Relaxed surfaces of Ti2ZnN (Cmcm)

Miller indices refer to the conventional cell with roughly a = 3.0 Å, b = 16.2 Å, c = 4.2 Å. A slab's termination, or an adsorbate's site, needn't be the most stable one. Unless it was free, the lattice is the bulk crystal's, which may come from another functional.

A (010) slab (2 N, 4 Ti and 2 Zn atoms), relaxed in RPBE:
8
Lattice="3.0271 0 0 0 4.2073 0 0 0 21.5958" pbc="T T F"
Zn 0 1.052 7.316
Ti 1.514 3.155 8.544
N 0 3.155 9.954
Ti 0 1.052 10.175
Ti 1.514 3.155 11.42
N 1.514 1.052 11.642
Ti 0 1.052 13.052
Zn 1.514 3.155 14.28

A (010) slab with H added as an adsorbate (1 H, 4 N, 8 Ti and 4 Zn atoms), relaxed in RPBE with the first 8 atoms held:
17
Lattice="3.0271 4.2073 0 -3.0271 4.2073 0 0 0 21.5958" pbc="T T F"
Zn 0 1.052 6.066
Zn 0 5.259 6.066
Ti -1.514 3.155 7.294
Ti 1.514 3.155 7.294
N 0 3.155 8.704
N 0 7.363 8.704
Ti 0 1.052 8.925
Ti 0 5.259 8.925
Ti -1.512 3.144 10.16
Ti 1.512 3.17 10.153
N -1.513 5.26 10.387
N 1.514 5.259 10.374
Ti 0.016 1.029 11.826
Ti -0.017 5.275 11.828
Zn -1.482 3.087 13.005
Zn 1.48 3.23 13
H -1.518 5.434 13.14

A (010) slab with H added as an adsorbate (1 H, 4 N, 8 Ti and 4 Zn atoms), relaxed in RPBE with the first 8 atoms held:
17
Lattice="3.0271 4.2073 0 -3.0271 4.2073 0 0 0 21.5958" pbc="T T F"
Zn 0 1.052 6.066
Zn 0 5.259 6.066
Ti -1.514 3.155 7.294
Ti 1.514 3.155 7.294
N 0 3.155 8.704
N 0 7.363 8.704
Ti 0 1.052 8.925
Ti 0 5.259 8.925
Ti -1.51 3.157 10.17
Ti 1.51 3.157 10.17
N -1.53 5.253 10.39
N 1.53 5.253 10.39
Ti 0 5.253 11.743
Ti 0 1.185 11.889
Zn -1.594 3.2 13.011
Zn 1.594 3.2 13.011
H 0 2.256 13.514

A (010) slab with OH added as an adsorbate (1 H, 4 N, 1 O, 8 Ti and 4 Zn atoms), relaxed in RPBE with the first 8 atoms held:
18
Lattice="3.0271 4.2073 0 -3.0271 4.2073 0 0 0 21.5958" pbc="T T F"
Zn 0 1.052 6.066
Zn 0 5.259 6.066
Ti -1.514 3.155 7.294
Ti 1.514 3.155 7.294
N 0 3.155 8.704
N 0 7.363 8.704
Ti 0 1.052 8.925
Ti 0 5.259 8.925
Ti -1.513 3.159 10.148
Ti 1.513 3.155 10.141
N -1.514 5.26 10.383
N 1.513 5.26 10.375
Ti 0.005 1.046 11.819
Ti -0.006 5.281 11.824
Zn -1.488 2.965 13.015
Zn 1.492 3.382 13.038
O -1.52 5.393 13.363
H -1.522 5.22 14.317

A (010) slab (4 N, 8 Ti and 4 Zn atoms), relaxed in RPBE with the first 8 atoms held:
16
Lattice="3.0271 4.2073 0 -3.0271 4.2073 0 0 0 21.5958" pbc="T T F"
Zn 0 1.052 6.066
Zn 0 5.259 6.066
Ti -1.514 3.155 7.294
Ti 1.514 3.155 7.294
N 0 3.155 8.704
N 0 7.363 8.704
Ti 0 1.052 8.925
Ti 0 5.259 8.925
Ti -1.513 3.156 10.172
Ti 1.513 3.155 10.172
N -1.513 5.258 10.393
N 1.513 5.259 10.395
Ti 0 1.05 11.807
Ti 0 5.267 11.808
Zn -1.505 3.155 13.023
Zn 1.508 3.161 13.025

A (150) slab (8 N, 16 Ti and 8 Zn atoms), relaxed in RPBE:
32
Lattice="4.2073 0 0 0 11.1942 0 0 0 22.3062" pbc="T T F"
Zn 1.052 4.35 7.449
N 3.155 0.622 7.606
N 1.052 9.583 7.726
Ti 1.052 0.476 7.751
Ti 3.155 2.617 7.818
Ti 1.052 7.551 8.035
Ti 3.155 9.808 7.986
Zn 3.155 5.618 8.181
Zn 1.052 2.538 9.613
Ti 3.155 0.653 9.85
Ti 1.052 9.659 9.917
N 1.052 7.552 10.041
N 3.155 9.782 10.052
Ti 1.052 5.472 10.19
Ti 3.155 7.69 10.169
Zn 3.155 3.579 10.502
Zn 1.052 0.514 11.804
Ti 1.052 7.597 12.137
Ti 3.155 9.815 12.117
N 1.052 5.505 12.255
N 3.155 7.735 12.265
Ti 3.155 5.628 12.39
Ti 1.052 3.44 12.456
Zn 3.155 1.555 12.693
Zn 1.052 9.669 14.125
Ti 1.052 5.479 14.32
Ti 3.155 7.736 14.271
Ti 1.052 1.476 14.488
Ti 3.155 3.616 14.555
N 3.155 5.704 14.58
N 1.052 3.471 14.7
Zn 3.155 10.937 14.857

A (150) slab with H added as an adsorbate (1 H, 16 N, 32 Ti and 16 Zn atoms), relaxed in RPBE with the first 32 atoms held:
65
Lattice="8.4146 0 0 0 11.1942 0 0 0 22.3062" pbc="T T F"
Zn 1.052 4.35 6.199
Zn 5.259 4.35 6.199
N 3.155 0.622 6.356
N 7.363 0.622 6.356
Ti 1.052 0.476 6.501
Ti 5.259 0.476 6.501
N 1.052 9.583 6.476
N 5.259 9.583 6.476
Ti 3.155 2.617 6.568
Ti 7.363 2.617 6.568
Ti 3.155 9.808 6.736
Ti 7.363 9.808 6.736
Ti 1.052 7.551 6.785
Ti 5.259 7.551 6.785
Zn 3.155 5.618 6.931
Zn 7.363 5.618 6.931
Zn 1.052 2.538 8.363
Zn 5.259 2.538 8.363
Ti 3.155 0.653 8.6
Ti 7.363 0.653 8.6
Ti 1.052 9.659 8.667
Ti 5.259 9.659 8.667
N 1.052 7.552 8.791
N 5.259 7.552 8.791
N 3.155 9.782 8.802
N 7.363 9.782 8.802
Ti 1.052 5.472 8.94
Ti 5.259 5.472 8.94
Ti 3.155 7.69 8.919
Ti 7.363 7.69 8.919
Zn 3.155 3.579 9.252
Zn 7.363 3.579 9.252
Zn 1.052 0.512 10.548
Zn 5.259 0.537 10.536
Ti 1.052 7.584 10.852
Ti 5.259 7.593 10.884
Ti 3.196 9.814 10.867
Ti 7.322 9.814 10.866
N 1.052 5.493 11.006
N 5.259 5.518 11.026
N 3.15 7.737 11.034
N 7.368 7.736 11.034
Ti 3.16 5.629 11.148
Ti 7.358 5.629 11.148
Ti 1.052 3.441 11.205
Ti 5.259 3.451 11.202
Zn 3.156 1.557 11.438
Zn 7.362 1.557 11.438
Zn 1.052 9.856 12.679
Zn 5.259 9.495 13.01
Ti 1.052 5.497 13.112
Ti 5.259 5.495 13.089
Ti 2.92 7.721 13.052
Ti 7.598 7.721 13.052
Ti 1.052 1.474 13.234
Ti 5.259 1.489 13.229
Ti 3.153 3.624 13.298
Ti 7.365 3.624 13.298
N 3.161 5.689 13.32
N 7.357 5.689 13.32
N 1.052 3.462 13.448
N 5.259 3.488 13.439
Zn 3.196 10.93 13.596
Zn 7.322 10.929 13.595
H 1.051 7.308 13.868

A (150) slab with H added as an adsorbate (1 H, 16 N, 32 Ti and 16 Zn atoms), relaxed in RPBE with the first 32 atoms held:
65
Lattice="8.4146 0 0 0 11.1942 0 0 0 22.3062" pbc="T T F"
Zn 1.052 4.35 6.199
Zn 5.259 4.35 6.199
N 3.155 0.622 6.356
N 7.363 0.622 6.356
Ti 1.052 0.476 6.501
Ti 5.259 0.476 6.501
N 1.052 9.583 6.476
N 5.259 9.583 6.476
Ti 3.155 2.617 6.568
Ti 7.363 2.617 6.568
Ti 3.155 9.808 6.736
Ti 7.363 9.808 6.736
Ti 1.052 7.551 6.785
Ti 5.259 7.551 6.785
Zn 3.155 5.618 6.931
Zn 7.363 5.618 6.931
Zn 1.052 2.538 8.363
Zn 5.259 2.538 8.363
Ti 3.155 0.653 8.6
Ti 7.363 0.653 8.6
Ti 1.052 9.659 8.667
Ti 5.259 9.659 8.667
N 1.052 7.552 8.791
N 5.259 7.552 8.791
N 3.155 9.782 8.802
N 7.363 9.782 8.802
Ti 1.052 5.472 8.94
Ti 5.259 5.472 8.94
Ti 3.155 7.69 8.919
Ti 7.363 7.69 8.919
Zn 3.155 3.579 9.252
Zn 7.363 3.579 9.252
Zn 1.052 0.529 10.543
Zn 5.259 0.525 10.547
Ti 1.052 7.604 10.876
Ti 5.259 7.597 10.887
Ti 3.174 9.816 10.867
Ti 7.344 9.816 10.867
N 1.052 5.51 11.005
N 5.259 5.509 11.009
N 3.157 7.731 11.013
N 7.361 7.731 11.013
Ti 3.162 5.625 11.135
Ti 7.357 5.625 11.135
Ti 1.052 3.449 11.212
Ti 5.259 3.44 11.207
Zn 3.155 1.557 11.446
Zn 7.363 1.557 11.446
Zn 1.052 9.861 12.72
Zn 5.259 9.636 12.91
Ti 3.123 7.731 13.022
Ti 7.395 7.731 13.022
Ti 1.052 5.48 13.073
Ti 5.259 5.487 13.073
H 1.052 7.469 13.118
Ti 1.052 1.486 13.246
Ti 5.259 1.482 13.237
Ti 3.156 3.624 13.304
Ti 7.362 3.624 13.304
N 3.159 5.699 13.331
N 7.359 5.699 13.331
N 5.259 3.477 13.449
N 1.052 3.466 13.456
Zn 3.171 10.94 13.613
Zn 7.348 10.94 13.613

A (150) slab with H added as an adsorbate (1 H, 16 N, 32 Ti and 16 Zn atoms), relaxed in RPBE with the first 32 atoms held:
65
Lattice="8.4146 0 0 0 11.1942 0 0 0 22.3062" pbc="T T F"
Zn 1.052 4.35 6.199
Zn 5.259 4.35 6.199
N 3.155 0.622 6.356
N 7.363 0.622 6.356
Ti 1.052 0.476 6.501
Ti 5.259 0.476 6.501
N 1.052 9.583 6.476
N 5.259 9.583 6.476
Ti 3.155 2.617 6.568
Ti 7.363 2.617 6.568
Ti 3.155 9.808 6.736
Ti 7.363 9.808 6.736
Ti 1.052 7.551 6.785
Ti 5.259 7.551 6.785
Zn 3.155 5.618 6.931
Zn 7.363 5.618 6.931
Zn 1.052 2.538 8.363
Zn 5.259 2.538 8.363
Ti 3.155 0.653 8.6
Ti 7.363 0.653 8.6
Ti 1.052 9.659 8.667
Ti 5.259 9.659 8.667
N 1.052 7.552 8.791
N 5.259 7.552 8.791
N 3.155 9.782 8.802
N 7.363 9.782 8.802
Ti 1.052 5.472 8.94
Ti 5.259 5.472 8.94
Ti 3.155 7.69 8.919
Ti 7.363 7.69 8.919
Zn 3.155 3.579 9.252
Zn 7.363 3.579 9.252
Zn 1.034 0.513 10.576
Zn 5.277 0.513 10.576
Ti 1.051 7.595 10.882
Ti 5.259 7.595 10.882
Ti 3.155 9.84 10.87
Ti 7.363 9.801 10.864
N 1.053 5.506 11.008
N 5.258 5.506 11.008
N 3.155 7.746 11.016
N 7.363 7.726 11.009
Ti 3.155 5.631 11.135
Ti 7.363 5.622 11.14
Ti 1.057 3.44 11.212
Ti 5.254 3.44 11.212
Zn 3.155 1.582 11.356
Zn 7.363 1.572 11.472
Zn 0.992 9.655 12.876
Zn 5.319 9.655 12.876
Ti 7.363 7.726 13.015
Ti 3.155 7.754 13.015
Ti 1.052 5.493 13.072
Ti 5.259 5.493 13.072
Ti 1.252 1.496 13.296
Ti 5.059 1.496 13.296
Ti 7.363 3.607 13.321
Ti 3.155 3.654 13.322
N 3.155 5.745 13.331
N 7.363 5.692 13.332
N 1.053 3.504 13.435
N 5.258 3.504 13.435
Zn 3.155 10.67 13.556
Zn 7.363 11.077 13.575
H 3.155 1.868 14.117

A (150) slab with H added as an adsorbate (1 H, 16 N, 32 Ti and 16 Zn atoms), relaxed in RPBE with the first 32 atoms held:
65
Lattice="8.4146 0 0 0 11.1942 0 0 0 22.3062" pbc="T T F"
Zn 1.052 4.35 6.199
Zn 5.259 4.35 6.199
N 3.155 0.622 6.356
N 7.363 0.622 6.356
Ti 1.052 0.476 6.501
Ti 5.259 0.476 6.501
N 1.052 9.583 6.476
N 5.259 9.583 6.476
Ti 3.155 2.617 6.568
Ti 7.363 2.617 6.568
Ti 3.155 9.808 6.736
Ti 7.363 9.808 6.736
Ti 1.052 7.551 6.785
Ti 5.259 7.551 6.785
Zn 3.155 5.618 6.931
Zn 7.363 5.618 6.931
Zn 1.052 2.538 8.363
Zn 5.259 2.538 8.363
Ti 3.155 0.653 8.6
Ti 7.363 0.653 8.6
Ti 1.052 9.659 8.667
Ti 5.259 9.659 8.667
N 1.052 7.552 8.791
N 5.259 7.552 8.791
N 3.155 9.782 8.802
N 7.363 9.782 8.802
Ti 1.052 5.472 8.94
Ti 5.259 5.472 8.94
Ti 3.155 7.69 8.919
Ti 7.363 7.69 8.919
Zn 3.155 3.579 9.252
Zn 7.363 3.579 9.252
Zn 1.055 0.57 10.488
Zn 5.256 0.492 10.551
Ti 1.053 7.588 10.889
Ti 5.256 7.598 10.882
Ti 3.097 9.809 10.875
Ti 7.419 9.817 10.869
N 1.049 5.503 11.006
N 5.251 5.507 11.003
N 3.156 7.732 11.031
N 7.368 7.736 11.017
Ti 3.155 5.625 11.133
Ti 7.36 5.621 11.138
Ti 1.041 3.436 11.194
Ti 5.268 3.437 11.199
Zn 7.359 1.538 11.435
Zn 3.16 1.58 11.407
Zn 5.26 9.702 12.821
Ti 7.293 7.712 13.012
Ti 1.051 5.468 13.066
Ti 5.25 5.462 13.065
Ti 3.114 7.732 13.075
Zn 1.073 9.562 13.081
Ti 1.035 1.47 13.196
Ti 5.278 1.467 13.221
Ti 3.154 3.602 13.299
Ti 7.361 3.607 13.299
N 3.15 5.68 13.313
N 7.354 5.694 13.331
N 1.051 3.46 13.436
N 5.259 3.457 13.445
Zn 7.378 10.925 13.634
Zn 3.183 10.985 13.575
H 2.113 8.684 14.322

A (150) slab with OH added as an adsorbate (1 H, 16 N, 1 O, 32 Ti and 16 Zn atoms), relaxed in RPBE with the first 32 atoms held:
66
Lattice="8.4146 0 0 0 11.1942 0 0 0 22.3062" pbc="T T F"
Zn 1.052 4.35 6.199
Zn 5.259 4.35 6.199
N 3.155 0.622 6.356
N 7.363 0.622 6.356
Ti 1.052 0.476 6.501
Ti 5.259 0.476 6.501
N 1.052 9.583 6.476
N 5.259 9.583 6.476
Ti 3.155 2.617 6.568
Ti 7.363 2.617 6.568
Ti 3.155 9.808 6.736
Ti 7.363 9.808 6.736
Ti 1.052 7.551 6.785
Ti 5.259 7.551 6.785
Zn 3.155 5.618 6.931
Zn 7.363 5.618 6.931
Zn 1.052 2.538 8.363
Zn 5.259 2.538 8.363
Ti 3.155 0.653 8.6
Ti 7.363 0.653 8.6
Ti 1.052 9.659 8.667
Ti 5.259 9.659 8.667
N 1.052 7.552 8.791
N 5.259 7.552 8.791
N 3.155 9.782 8.802
N 7.363 9.782 8.802
Ti 1.052 5.472 8.94
Ti 5.259 5.472 8.94
Ti 3.155 7.69 8.919
Ti 7.363 7.69 8.919
Zn 3.155 3.579 9.252
Zn 7.363 3.579 9.252
Zn 1.052 0.541 10.512
Zn 5.259 0.551 10.521
Ti 1.052 7.576 10.86
Ti 5.259 7.593 10.884
Ti 3.217 9.811 10.873
Ti 7.301 9.811 10.873
N 1.052 5.49 11.006
N 5.259 5.519 11.024
N 3.152 7.735 11.044
N 7.366 7.735 11.044
Ti 3.162 5.629 11.142
Ti 7.356 5.629 11.142
Ti 1.052 3.438 11.197
Ti 5.259 3.451 11.194
Zn 3.157 1.557 11.433
Zn 7.361 1.557 11.433
Zn 1.052 9.925 12.587
Zn 5.259 9.488 13.036
Ti 1.052 5.517 13.119
Ti 5.259 5.494 13.085
Ti 2.886 7.714 13.074
Ti 7.632 7.714 13.074
Ti 1.052 1.486 13.215
Ti 5.259 1.484 13.219
Ti 3.153 3.626 13.286
Ti 7.365 3.626 13.286
N 3.181 5.687 13.309
N 7.337 5.687 13.309
N 1.052 3.478 13.445
N 5.259 3.486 13.428
Zn 3.185 10.941 13.613
Zn 7.333 10.942 13.613
O 1.052 7.357 14.31
H 1.052 7.287 15.282

A (150) slab with OH added as an adsorbate (1 H, 16 N, 1 O, 32 Ti and 16 Zn atoms), relaxed in RPBE with the first 32 atoms held:
66
Lattice="8.4146 0 0 0 11.1942 0 0 0 22.3062" pbc="T T F"
Zn 1.052 4.35 6.199
Zn 5.259 4.35 6.199
N 3.155 0.622 6.356
N 7.363 0.622 6.356
Ti 1.052 0.476 6.501
Ti 5.259 0.476 6.501
N 1.052 9.583 6.476
N 5.259 9.583 6.476
Ti 3.155 2.617 6.568
Ti 7.363 2.617 6.568
Ti 3.155 9.808 6.736
Ti 7.363 9.808 6.736
Ti 1.052 7.551 6.785
Ti 5.259 7.551 6.785
Zn 3.155 5.618 6.931
Zn 7.363 5.618 6.931
Zn 1.052 2.538 8.363
Zn 5.259 2.538 8.363
Ti 3.155 0.653 8.6
Ti 7.363 0.653 8.6
Ti 1.052 9.659 8.667
Ti 5.259 9.659 8.667
N 1.052 7.552 8.791
N 5.259 7.552 8.791
N 3.155 9.782 8.802
N 7.363 9.782 8.802
Ti 1.052 5.472 8.94
Ti 5.259 5.472 8.94
Ti 3.155 7.69 8.919
Ti 7.363 7.69 8.919
Zn 3.155 3.579 9.252
Zn 7.363 3.579 9.252
Zn 1.057 0.502 10.621
Zn 5.259 0.525 10.562
Ti 3.173 9.81 10.848
Ti 1.051 7.593 10.879
Ti 5.259 7.593 10.882
Ti 7.354 9.808 10.863
N 1.046 5.509 11.007
N 5.247 5.504 11.008
N 3.157 7.737 11.017
N 7.363 7.732 11.008
Ti 3.148 5.631 11.145
Ti 7.348 5.626 11.131
Ti 1.077 3.449 11.184
Ti 5.226 3.435 11.219
Zn 7.381 1.572 11.446
Zn 3.147 1.559 11.51
Zn 1.062 9.633 12.883
Zn 5.333 9.651 12.876
Ti 7.36 7.742 13.014
Ti 3.177 7.763 13.021
Ti 1.043 5.525 13.06
Ti 5.23 5.486 13.074
Ti 5.287 1.482 13.225
N 0.971 3.566 13.326
Ti 7.33 3.64 13.285
N 7.342 5.717 13.317
N 3.137 5.732 13.353
Ti 1.211 1.569 13.499
N 5.232 3.473 13.452
Ti 3.104 3.639 13.463
Zn 3.216 10.763 13.496
Zn 7.442 10.993 13.571
O 2.465 2.331 14.987
H 3.044 1.683 15.421

A (150) slab with OH added as an adsorbate (1 H, 16 N, 1 O, 32 Ti and 16 Zn atoms), relaxed in RPBE with the first 32 atoms held:
66
Lattice="8.4146 0 0 0 11.1942 0 0 0 22.3062" pbc="T T F"
Zn 1.052 4.35 6.199
Zn 5.259 4.35 6.199
N 3.155 0.622 6.356
N 7.363 0.622 6.356
Ti 1.052 0.476 6.501
Ti 5.259 0.476 6.501
N 1.052 9.583 6.476
N 5.259 9.583 6.476
Ti 3.155 2.617 6.568
Ti 7.363 2.617 6.568
Ti 3.155 9.808 6.736
Ti 7.363 9.808 6.736
Ti 1.052 7.551 6.785
Ti 5.259 7.551 6.785
Zn 3.155 5.618 6.931
Zn 7.363 5.618 6.931
Zn 1.052 2.538 8.363
Zn 5.259 2.538 8.363
Ti 3.155 0.653 8.6
Ti 7.363 0.653 8.6
Ti 1.052 9.659 8.667
Ti 5.259 9.659 8.667
N 1.052 7.552 8.791
N 5.259 7.552 8.791
N 3.155 9.782 8.802
N 7.363 9.782 8.802
Ti 1.052 5.472 8.94
Ti 5.259 5.472 8.94
Ti 3.155 7.69 8.919
Ti 7.363 7.69 8.919
Zn 3.155 3.579 9.252
Zn 7.363 3.579 9.252
Zn 1.057 0.519 10.531
Zn 5.254 0.519 10.531
Ti 1.068 7.593 10.902
Ti 5.243 7.593 10.903
Ti 3.155 9.794 10.888
Ti 7.363 9.813 10.853
N 1.056 5.503 11.002
N 5.254 5.503 11.002
N 7.363 7.734 11.01
Ti 3.155 5.635 11.13
Ti 7.363 5.624 11.131
N 3.155 7.733 11.055
Ti 1.034 3.435 11.187
Ti 5.277 3.435 11.187
Zn 7.363 1.538 11.421
Zn 3.155 1.592 11.388
Zn 1.039 9.752 12.811
Zn 5.273 9.753 12.808
Ti 7.364 7.732 13
Ti 1.049 5.452 13.054
Ti 5.261 5.45 13.053
Ti 1.019 1.469 13.202
Ti 5.291 1.468 13.199
Ti 3.154 7.697 13.224
Ti 3.155 3.584 13.287
Ti 7.363 3.602 13.298
N 3.155 5.63 13.27
N 7.362 5.699 13.326
N 1.048 3.452 13.437
N 5.262 3.451 13.438
Zn 3.156 11.047 13.545
Zn 7.362 10.94 13.691
O 3.145 8.135 15.017
H 3.132 8.893 15.617

A (150) slab (16 N, 32 Ti and 16 Zn atoms), relaxed in RPBE with the first 32 atoms held:
64
Lattice="8.4146 0 0 0 11.1942 0 0 0 22.3062" pbc="T T F"
Zn 1.052 4.35 6.199
Zn 5.259 4.35 6.199
N 3.155 0.622 6.356
N 7.363 0.622 6.356
Ti 1.052 0.476 6.501
Ti 5.259 0.476 6.501
N 1.052 9.583 6.476
N 5.259 9.583 6.476
Ti 3.155 2.617 6.568
Ti 7.363 2.617 6.568
Ti 3.155 9.808 6.736
Ti 7.363 9.808 6.736
Ti 1.052 7.551 6.785
Ti 5.259 7.551 6.785
Zn 3.155 5.618 6.931
Zn 7.363 5.618 6.931
Zn 1.052 2.538 8.363
Zn 5.259 2.538 8.363
Ti 3.155 0.653 8.6
Ti 7.363 0.653 8.6
Ti 1.052 9.659 8.667
Ti 5.259 9.659 8.667
N 1.052 7.552 8.791
N 5.259 7.552 8.791
N 3.155 9.782 8.802
N 7.363 9.782 8.802
Ti 1.052 5.472 8.94
Ti 5.259 5.472 8.94
Ti 3.155 7.69 8.919
Ti 7.363 7.69 8.919
Zn 3.155 3.579 9.252
Zn 7.363 3.579 9.252
Zn 1.052 0.515 10.55
Zn 5.259 0.513 10.552
Ti 1.052 7.596 10.886
Ti 5.259 7.596 10.886
Ti 3.155 9.814 10.866
Ti 7.364 9.814 10.866
N 1.052 5.505 11.004
N 5.259 5.505 11.004
N 3.155 7.734 11.015
N 7.363 7.734 11.015
Ti 3.155 5.627 11.14
Ti 7.363 5.626 11.139
Ti 1.052 3.439 11.207
Ti 5.259 3.439 11.206
Zn 3.156 1.553 11.443
Zn 7.362 1.553 11.443
Zn 1.052 9.665 12.877
Zn 5.259 9.666 12.875
Ti 3.155 7.736 13.02
Ti 7.362 7.735 13.02
Ti 1.052 5.478 13.07
Ti 5.259 5.479 13.07
Ti 1.052 1.473 13.237
Ti 5.259 1.475 13.237
Ti 3.155 3.616 13.304
Ti 7.363 3.616 13.304
N 3.156 5.703 13.331
N 7.362 5.703 13.331
N 1.052 3.468 13.449
N 5.259 3.47 13.448
Zn 3.156 10.932 13.605
Zn 7.362 10.933 13.605
